Relaxed structures: P42/mnm MoO2(100) on I-42m Cu2CdSnS4(103)

4 cells of MoO2(100) on 1 of Cu2CdSnS4(103), with [001] along [010]; the film is strained by +2.7% and +1.3% in the plane and −2.9% along its normal. The learned potential PET-MAD placed the film on the substrate, for up to three pairs of terminations. DFT then relaxed up to 6 Å on each side of the interface, with the rest of the substrate held and the rest of the film rigid, and the same atoms of each slab alone.

The interface (8 Cd, 16 Cu, 20 Mo, 40 O, 32 S and 8 Sn atoms), relaxed in r2SCAN+rVV10:
124
Lattice="5.559 0 0 -2.7795 9.9497 0 0 0 50.4" pbc="T T F"
S 1.44 4.508 6.868
S 1.763 0.429 7.438
Cu -0.04 5.867 7.562
Cd 0.376 2.361 7.84
S -1.637 6.999 8.396
Cu -2.44 9.232 8.568
Sn 2.778 4.881 8.864
S 4.047 2.866 9.419
Cu 2.57 1.009 9.466
S 1.377 9.266 9.927
Cd 0.015 7.168 10.381
S 1.421 5.133 10.889
Cu -0.027 3.353 11.112
S 1.346 1.516 11.367
Sn 2.777 9.516 11.901
S -1.437 7.563 12.438
Cu 2.78 5.707 12.655
S 4.217 3.93 12.923
Cd 2.78 1.896 13.413
S 1.437 9.812 13.902
Cu 0 8.036 14.171
S 1.342 6.18 14.388
Sn 0 4.226 14.929
S 1.342 2.272 15.47
Cu 0 0.416 15.687
S -1.342 8.589 15.956
Cd 2.78 6.555 16.446
S 4.217 4.521 16.935
Cu 2.78 2.745 17.204
S 4.122 0.889 17.421
Sn 0 8.885 17.962
S 1.342 6.931 18.503
Cu 0 5.074 18.72
S 1.437 3.298 18.989
Cd 0 1.264 19.478
S -1.342 9.18 19.968
Cu 2.78 7.404 20.237
S -1.437 5.548 20.453
Sn 2.78 3.594 20.995
S 4.122 1.64 21.536
Cu 0 9.733 21.753
S 1.437 7.957 22.022
Cd 0 5.923 22.511
S 1.437 3.889 23.001
Cu 0 2.113 23.269
S 1.342 0.257 23.486
Sn 2.779 8.252 24.028
S -1.437 6.298 24.569
Cu 2.78 4.442 24.786
S 4.225 2.678 25.036
Cd 2.791 0.657 25.542
S 1.426 8.554 26.032
Cu -0.023 6.784 26.329
S 1.345 4.936 26.517
Sn -0.003 2.98 27.065
S 1.327 0.999 27.567
Cu 2.704 9.144 27.856
S -1.42 7.34 28.075
Cd 2.863 5.191 28.568
Cu 3.019 1.362 28.959
S 4.26 3.219 29.049
S 1.453 9.616 29.675
Sn 0.279 7.567 29.784
S 1.17 5.354 30.463
O 2.595 1.934 31.443
O -0.056 1.927 31.464
O 2.767 7.676 31.592
O -0.173 7.602 31.774
Mo 1.464 6.598 32.637
Mo 4.047 1.627 32.708
Mo 1.259 1.695 32.837
Mo -1.676 6.813 32.825
O 2.656 0.451 33.532
O -0.184 5.554 33.489
O 5.415 0.461 33.556
O 2.687 5.476 33.722
O 4.046 3.02 33.91
O 1.264 3.157 34.007
O 1.261 7.926 34.038
O -1.591 8.067 34.189
Mo -0.271 4.186 35.04
Mo 2.812 4.134 35.087
Mo 0.009 9.078 35.1
Mo 2.465 9.098 35.127
O 1.238 0.184 36.048
O 1.246 5.163 36.061
O 4.054 5.257 36.148
O 3.997 0.28 36.156
O -0.164 2.723 36.387
O 2.646 2.701 36.412
O -0.111 7.705 36.444
O 2.599 7.717 36.461
Mo 1.246 1.671 37.473
Mo 4.026 1.671 37.473
Mo -1.533 6.646 37.473
Mo 1.246 6.646 37.473
O -0.144 0.651 38.571
O 2.635 0.651 38.571
O -0.144 5.626 38.571
O 2.635 5.626 38.571
O 1.245 3.128 38.812
O 4.024 3.128 38.812
O -1.535 8.102 38.812
O 1.245 8.102 38.812
Mo -0.146 4.178 39.821
Mo 2.634 4.178 39.821
Mo -0.146 9.152 39.821
Mo 2.634 9.152 39.821
O 1.246 0.208 41.001
O 4.026 0.208 41.001
O 1.246 5.183 41.001
O 4.025 5.183 41.001
O -0.148 2.773 41.304
O 2.631 2.773 41.304
O -0.148 7.748 41.304
O 2.631 7.748 41.304
Mo 1.244 1.639 42.18
Mo 4.023 1.639 42.18
Mo -1.536 6.614 42.18
Mo 1.244 6.614 42.18
O -0.149 1.496 43.49
O 2.631 1.496 43.49
O -0.149 6.47 43.49
O 2.631 6.47 43.49

The slab of I-42m Cu2CdSnS4(103) alone (8 Cd, 16 Cu, 32 S and 8 Sn atoms), relaxed in r2SCAN+rVV10:
64
Lattice="5.559 0 0 -2.7795 9.9497 0 0 0 38.4" pbc="T T F"
S 1.44 4.508 7.332
S 1.763 0.429 7.902
Cu -0.04 5.867 8.026
Cd 0.376 2.361 8.304
S -1.637 6.999 8.86
Cu -2.44 9.232 9.031
Sn 2.778 4.881 9.328
Cu 2.57 1.009 9.93
S 4.047 2.866 9.883
S 1.377 9.266 10.39
Cd 0.015 7.168 10.844
S 1.421 5.133 11.353
Cu -0.027 3.353 11.575
S 1.346 1.516 11.83
Sn 2.777 9.516 12.365
S -1.437 7.563 12.901
Cu 2.78 5.707 13.118
S 4.217 3.93 13.387
Cd 2.78 1.896 13.876
S 1.437 9.812 14.366
Cu 0 8.036 14.634
S 1.342 6.18 14.851
Sn 0 4.226 15.393
S 1.342 2.272 15.934
Cu 0 0.416 16.151
S -1.342 8.589 16.42
Cd 2.78 6.555 16.909
S 4.217 4.521 17.398
Cu 2.78 2.745 17.667
S 4.122 0.889 17.884
Sn 0 8.885 18.425
S 1.342 6.931 18.967
Cu 0 5.074 19.184
S 1.437 3.298 19.453
Cd 0 1.264 19.942
S -1.342 9.18 20.431
Cu 2.78 7.404 20.7
S -1.437 5.548 20.917
Sn 2.78 3.594 21.458
S 4.122 1.64 22
Cu 0 9.733 22.216
S 1.437 7.957 22.485
Cd 0 5.923 22.975
S 1.437 3.889 23.464
Cu 0 2.113 23.733
S 1.342 0.257 23.95
Sn 2.779 8.252 24.491
S -1.437 6.298 25.032
Cu 2.78 4.442 25.249
S 4.226 2.682 25.512
Cd 2.78 0.668 25.989
S 1.397 8.553 26.479
Cu -0.021 6.748 26.81
S 1.375 4.924 27.012
Sn -0.009 2.995 27.538
S 1.268 0.96 28.005
Cu 2.586 9.112 28.388
S -1.456 7.34 28.515
Cu 3.09 1.307 29.194
Cd 2.828 5.155 29.153
S 4.266 3.175 29.559
Sn 0.439 7.554 29.963
S 1.411 9.668 30.26
S 1.257 5.683 31.042

The strained slab of P42/mnm MoO2(100) alone (20 Mo and 40 O atoms), relaxed in r2SCAN+rVV10:
60
Lattice="5.559 0 0 -2.7795 9.9497 0 0 0 25.6" pbc="T T F"
O -0.057 1.997 6.829
O 2.777 1.984 6.829
O -0.074 6.961 6.828
O 2.79 6.965 6.826
Mo 1.358 1.65 8.108
Mo 1.36 6.659 8.076
Mo 4.138 1.763 8.168
Mo -1.422 6.707 8.195
O -0.082 0.487 8.883
O 2.798 0.484 8.882
O -0.018 5.46 8.878
O 2.734 5.462 8.88
O 1.359 3.021 9.321
O 1.359 7.998 9.328
O 4.137 3.169 9.411
O -1.422 8.143 9.4
Mo 0.119 4.159 10.464
Mo 2.595 4.158 10.467
Mo 0.122 9.133 10.465
Mo 2.595 9.133 10.467
O 1.36 0.216 11.402
O -1.421 5.195 11.407
O 4.138 0.317 11.51
O 1.359 5.288 11.508
O 0.001 2.757 11.781
O 2.715 2.757 11.782
O -0.013 7.734 11.783
O 2.728 7.731 11.782
Mo 1.357 1.704 12.841
Mo 4.137 1.704 12.841
Mo -1.422 6.678 12.841
Mo 1.357 6.678 12.841
O -0.034 0.683 13.938
O 2.746 0.683 13.938
O -0.034 5.658 13.938
O 2.746 5.658 13.938
O 1.355 3.16 14.179
O 4.135 3.16 14.179
O -1.424 8.135 14.179
O 1.355 8.135 14.179
Mo -0.035 4.21 15.188
Mo 2.745 4.21 15.188
Mo -0.035 9.185 15.188
Mo 2.745 9.185 15.188
O 1.357 0.24 16.368
O 4.136 0.24 16.368
O -1.423 5.215 16.368
O 1.357 5.215 16.368
O -0.037 2.806 16.671
O 2.742 2.806 16.671
O -0.037 7.78 16.671
O 2.742 7.78 16.671
Mo 1.354 1.671 17.548
Mo 4.134 1.671 17.548
Mo -1.425 6.646 17.548
Mo 1.354 6.646 17.548
O -0.038 1.528 18.857
O 2.741 1.528 18.857
O -0.038 6.503 18.857
O 2.741 6.503 18.857

The interface (8 Cd, 16 Cu, 20 Mo, 40 O, 32 S and 8 Sn atoms), relaxed in r2SCAN+rVV10:
124
Lattice="5.559 0 0 -2.7795 9.9497 0 0 0 50.4" pbc="T T F"
S -1.518 6.797 6.979
S 4.191 2.835 7.79
Sn 3.199 4.939 8.061
S 1.479 9.309 8.497
Cu 3.093 1.235 8.853
Cd 0.037 7.326 8.89
S 1.323 5.151 9.538
Cu -0.195 3.387 9.674
S 1.262 1.57 10.037
Sn 2.769 9.493 10.506
S -1.41 7.566 11.041
Cu 2.773 5.741 11.247
S 4.175 3.93 11.567
Cd 2.768 1.87 12.043
S 1.437 9.812 12.528
Cu 0 8.036 12.796
S 1.342 6.18 13.013
Sn 0 4.226 13.555
S 1.342 2.272 14.096
Cu 0 0.416 14.313
S -1.342 8.589 14.582
Cd 2.78 6.555 15.071
S 4.217 4.521 15.56
Cu 2.78 2.745 15.829
S 4.122 0.889 16.046
Sn 0 8.885 16.587
S 1.342 6.931 17.129
Cu 0 5.074 17.346
S 1.437 3.298 17.614
Cd 0 1.264 18.104
S -1.342 9.18 18.593
Cu 2.78 7.404 18.862
S -1.437 5.548 19.079
Sn 2.78 3.594 19.62
S 4.122 1.64 20.162
Cu 0 9.733 20.378
S 1.437 7.957 20.647
Cd 0 5.923 21.137
S 1.437 3.889 21.626
Cu 0 2.113 21.895
S 1.342 0.257 22.112
Sn 2.779 8.252 22.653
S -1.437 6.298 23.194
Cu 2.78 4.442 23.411
S 4.217 2.666 23.68
Cd 2.78 0.632 24.169
S 1.437 8.548 24.659
Cu 0 6.772 24.928
S 1.342 4.915 25.144
Sn -0.009 2.967 25.72
S 1.392 1.067 26.295
Cu 2.775 9.204 26.403
S -1.351 7.421 26.642
Cd 2.945 5.31 27.086
S 4.2 3.216 27.768
S 1.295 9.653 28.108
Cu 2.661 1.565 28.196
Sn 0.109 7.581 28.587
S 1.108 5.402 28.827
Cu 0.088 3.429 29.478
Cd 0.101 0.319 29.892
Cu 2.704 5.907 30.176
S 1.77 2.1 30.269
S -1.547 7.582 30.346
O -0.232 3.986 31.458
O 0.183 9.508 31.538
O 2.764 4.707 31.634
O 2.732 9.523 31.898
Mo 1.556 3.402 32.458
Mo -1.208 8.527 32.608
Mo 4.013 3.674 32.749
Mo 1.265 8.73 32.855
O 2.714 7.422 33.411
O 0.039 2.444 33.483
O 2.783 2.361 33.612
O 0.014 7.352 33.622
O 1.369 4.834 33.901
O 4.116 4.995 34.042
O -1.388 9.847 34.005
O 4.099 0.029 34.19
Mo 0.127 1.103 35.013
Mo 0.144 5.976 35.003
Mo 2.59 6.043 34.977
Mo 2.582 1.072 35.087
O 4.147 2.102 36.014
O -1.442 7.058 35.975
O 1.335 2.197 36.103
O 1.354 7.151 36.071
O -0.026 4.613 36.386
O 2.714 4.631 36.357
O -0.069 9.62 36.43
O 2.782 9.62 36.388
Mo 1.35 3.571 37.413
Mo 4.13 3.571 37.413
Mo -1.429 8.545 37.413
Mo 1.35 8.545 37.413
O -0.04 2.55 38.511
O 2.739 2.55 38.511
O -0.04 7.525 38.511
O 2.739 7.525 38.511
O 1.349 0.052 38.752
O 4.128 0.052 38.752
O 1.349 5.027 38.752
O 4.128 5.027 38.752
Mo -0.042 1.102 39.761
Mo 2.738 1.102 39.761
Mo -0.042 6.077 39.761
Mo 2.738 6.077 39.761
O 1.35 2.107 40.941
O 4.129 2.107 40.941
O -1.43 7.082 40.941
O 1.35 7.082 40.941
O -0.044 4.673 41.244
O 2.735 4.673 41.244
O -0.044 9.647 41.244
O 2.735 9.647 41.244
Mo 1.347 3.538 42.12
Mo 4.127 3.538 42.12
Mo -1.432 8.513 42.12
Mo 1.347 8.513 42.12
O -0.045 3.395 43.43
O 2.735 3.395 43.43
O -0.045 8.37 43.43
O 2.734 8.37 43.43

The slab of I-42m Cu2CdSnS4(103) alone (8 Cd, 16 Cu, 32 S and 8 Sn atoms), relaxed in r2SCAN+rVV10:
64
Lattice="5.559 0 0 -2.7795 9.9497 0 0 0 38.4" pbc="T T F"
S -1.518 6.797 7.333
S 4.191 2.835 8.144
Sn 3.199 4.939 8.415
S 1.479 9.309 8.851
Cu 3.093 1.235 9.206
Cd 0.037 7.326 9.244
S 1.323 5.151 9.892
Cu -0.195 3.387 10.027
S 1.262 1.57 10.39
Sn 2.769 9.493 10.86
S -1.41 7.566 11.395
Cu 2.773 5.741 11.601
S 4.175 3.93 11.921
Cd 2.768 1.87 12.396
S 1.437 9.812 12.881
Cu 0 8.036 13.15
S 1.342 6.18 13.367
Sn 0 4.226 13.908
S 1.342 2.272 14.45
Cu 0 0.416 14.666
S -1.342 8.589 14.935
Cd 2.78 6.555 15.425
S 4.217 4.521 15.914
Cu 2.78 2.745 16.183
S 4.122 0.889 16.4
Sn 0 8.885 16.941
S 1.342 6.931 17.482
Cu 0 5.074 17.699
S 1.437 3.298 17.968
Cd 0 1.264 18.457
S -1.342 9.18 18.947
Cu 2.78 7.404 19.216
S -1.437 5.548 19.433
Sn 2.78 3.594 19.974
S 4.122 1.64 20.515
Cu 0 9.733 20.732
S 1.437 7.957 21.001
Cd 0 5.923 21.49
S 1.437 3.889 21.98
Cu 0 2.113 22.249
S 1.342 0.257 22.465
Sn 2.779 8.252 23.007
S -1.437 6.298 23.548
Cu 2.78 4.442 23.765
S 4.217 2.666 24.034
Cd 2.78 0.632 24.523
S 1.437 8.548 25.012
Cu 0 6.772 25.281
S 1.342 4.915 25.498
Sn -0.005 2.957 26.038
S 1.349 1.01 26.578
Cu 2.75 9.119 26.823
S -1.351 7.345 27.059
Cd 2.784 5.31 27.555
S 4.156 3.214 28.023
Cu 2.566 1.526 28.477
S 1.27 9.625 28.516
Sn 0.016 7.601 29.07
Cu 0.347 3.239 29.359
S 1.146 5.468 29.557
Cd 0.377 0.169 30.094
Cu 2.734 6.606 30.398
S 1.761 2.096 30.512
S -1.339 7.974 31.06
